Relaxed crystal structures

Rb2LiIrI6 (P-3m1), relaxed in r2SCAN+rVV10:
{"group": "P-3m1", "cell": {"a": 7.879, "c": 6.891}, "sites": [["Rb", "2d", "1/3", "2/3", 0.2879], ["Li", "1a", 0, 0, 0], ["Ir", "1b", 0, 0, 0.5], ["I", "6i", 0.1615, 0.8385, 0.7253]]}

Rb2LiAuI6 (I4/mmm), relaxed in r2SCAN+rVV10:
{"group": "I4/mmm", "cell": {"a": 8.1, "c": 12.066}, "sites": [["Rb", "4d", 0, 0.5, 0.25], ["Au", "2a", 0, 0, 0], ["Li", "2b", 0, 0, 0.5], ["I", "8h", 0.2317, 0.2317, 0], ["I", "4e", 0, 0, 0.283]]}

Rb2AgAuI6 (I4/mmm), relaxed in r2SCAN+rVV10:
{"group": "I4/mmm", "cell": {"a": 8.101, "c": 12.082}, "sites": [["Rb", "4d", 0, 0.5, 0.25], ["Au", "2a", 0, 0, 0], ["Ag", "2b", 0, 0, 0.5], ["I", "8h", 0.2338, 0.2338, 0], ["I", "4e", 0, 0, 0.2773]]}

Rb2AgAuI6 (C2/m), relaxed in r2SCAN+rVV10:
{"group": "C2/m", "cell": {"a": 13.495, "b": 7.86, "c": 8.456, "beta": 117.92}, "sites": [["Rb", "4i", 0.2239, 0, 0.7254], ["Ag", "2a", 0, 0, 0], ["Au", "2d", 0, 0.5, 0.5], ["I", "4i", 0.225, 0, 0.1538], ["I", "8j", 0.0439, 0.2613, 0.3154]]}

Rb2CuAuI6 (C2/m), relaxed in r2SCAN+rVV10:
{"group": "C2/m", "cell": {"a": 13.434, "b": 7.911, "c": 8.329, "beta": 120.16}, "sites": [["Rb", "4i", 0.2311, 0, 0.7292], ["Cu", "2a", 0, 0, 0], ["Au", "2d", 0, 0.5, 0.5], ["I", "4i", 0.2121, 0, 0.1514], ["I", "8j", 0.0346, 0.2619, 0.3036]]}

Rb2AgInI6 (P21/c), relaxed in r2SCAN+rVV10:
{"group": "P2_1/n", "cell": {"a": 7.937, "b": 8.339, "c": 11.711, "beta": 90.63}, "sites": [["Rb", "4e", 0.9675, 0.5808, 0.2504], ["In", "2a", 0, 0, 0], ["Ag", "2d", 0, 0, 0.5], ["I", "4e", 0.0755, 1.0049, 0.245], ["I", "4e", 0.3037, 0.192, 0.9631], ["I", "4e", 0.1933, 0.6963, 0.9681]]}

Rb2CuInI6 (P21/c), relaxed in r2SCAN+rVV10:
{"group": "P2_1/n", "cell": {"a": 7.652, "b": 8.166, "c": 11.981, "beta": 90.78}, "sites": [["Rb", "4e", 0.9647, 0.5733, 0.2514], ["In", "2a", 0, 0, 0], ["Cu", "2d", 0, 0, 0.5], ["I", "4e", 0.0534, 1.0144, 0.2418], ["I", "4e", 0.3083, 0.1975, 0.9735], ["I", "4e", 0.2124, 0.6749, 0.9782]]}

Rb2AgGaI6 (P21/c), relaxed in r2SCAN+rVV10:
{"group": "P2_1/n", "cell": {"a": 7.811, "b": 8.171, "c": 11.633, "beta": 90.73}, "sites": [["Rb", "4e", 0.9704, 0.5709, 0.2498], ["Ga", "2a", 0, 0, 0], ["Ag", "2d", 0, 0, 0.5], ["I", "4e", 0.0596, 0.0108, 0.2371], ["I", "4e", 0.2922, 0.1895, 0.9699], ["I", "4e", 0.1976, 0.7006, 0.9761]]}

Rb2AgPdI6 (P21/c), relaxed in r2SCAN+rVV10:
{"group": "P2_1/c", "cell": {"a": 7.931, "b": 7.919, "c": 13.902, "beta": 124.31}, "sites": [["Rb", "4e", 0.2384, 0.0319, 0.7491], ["Ag", "2a", 0, 0, 0], ["Pd", "2d", 0.5, 0, 0.5], ["I", "4e", 0.2064, 0.2133, 0.4815], ["I", "4e", 0.2742, 0.7218, 0.4875], ["I", "4e", 0.2952, 0.5105, 0.7622]]}

Rb2AgPtI6 (P21/c), no spin, relaxed in r2SCAN+rVV10:
{"group": "P2_1/c", "cell": {"a": 7.977, "b": 7.941, "c": 13.894, "beta": 124.79}, "sites": [["Rb", "4e", 0.2406, 0.0292, 0.749], ["Ag", "2a", 0, 0, 0], ["Pt", "2d", 0.5, 0, 0.5], ["I", "4e", 0.2118, 0.2142, 0.48], ["I", "4e", 0.2729, 0.7285, 0.4862], ["I", "4e", 0.2959, 0.509, 0.761]]}

Rb2AgAuI6 (P21/c), relaxed in r2SCAN+rVV10:
{"group": "P2_1/n", "cell": {"a": 7.512, "b": 9.102, "c": 11.466, "beta": 91.57}, "sites": [["Rb", "4e", 0.9484, 0.6061, 0.2485], ["Au", "2a", 0, 0, 0], ["Ag", "2d", 0, 0, 0.5], ["I", "4e", 0.0635, 0.0154, 0.2327], ["I", "4e", 0.2929, 0.1641, 0.9695], ["I", "4e", 0.2098, 0.6654, 0.9735]]}

Rb2AuRhI6 (P21/c), relaxed in r2SCAN+rVV10:
{"group": "P2_1/n", "cell": {"a": 7.594, "b": 7.596, "c": 12.325, "beta": 91.04}, "sites": [["Rb", "4e", 0.9871, 0.5211, 0.2498], ["Rh", "2a", 0, 0, 0], ["Au", "2d", 0, 0, 0.5], ["I", "4e", 0.0147, 0.0116, 0.2204], ["I", "4e", 0.3068, 0.1845, 0.9924], ["I", "4e", 0.1845, 0.6928, 0.9999]]}

Rb2AgAuI6 (P21), relaxed in r2SCAN+rVV10:
{"group": "P2_1", "cell": {"a": 4.877, "b": 16.076, "c": 10.051, "beta": 99.99}, "sites": [["Rb", "2a", 0.6943, 0.171, 0.3533], ["Rb", "2a", 0.2138, 0.8267, 0.1883], ["Au", "2a", 0.2654, 0.0455, 0.9164], ["Ag", "2a", 0.754, 0.9498, 0.5508], ["I", "2a", 0.3118, 0.2006, 0.0131], ["I", "2a", 0.6907, 0.9997, 0.1087], ["I", "2a", 0.8207, 0.0913, 0.7316], ["I", "2a", 0.2223, 0.8917, 0.8183], ["I", "2a", 0.7523, 0.7843, 0.4617], ["I", "2a", 0.2147, 0.007, 0.4127]]}

Rb2AgAuI6 (C2/m), relaxed in r2SCAN+rVV10:
{"group": "C2/m", "cell": {"a": 12.85, "b": 7.728, "c": 7.901, "beta": 94.38}, "sites": [["Rb", "4i", 0.3481, 0, 0.2557], ["Ag", "2a", 0, 0, 0], ["Au", "2c", 0, 0, 0.5], ["I", "4i", 0.1873, 0, 0.8587], ["I", "8j", 0.8983, 0.2422, 0.6636]]}
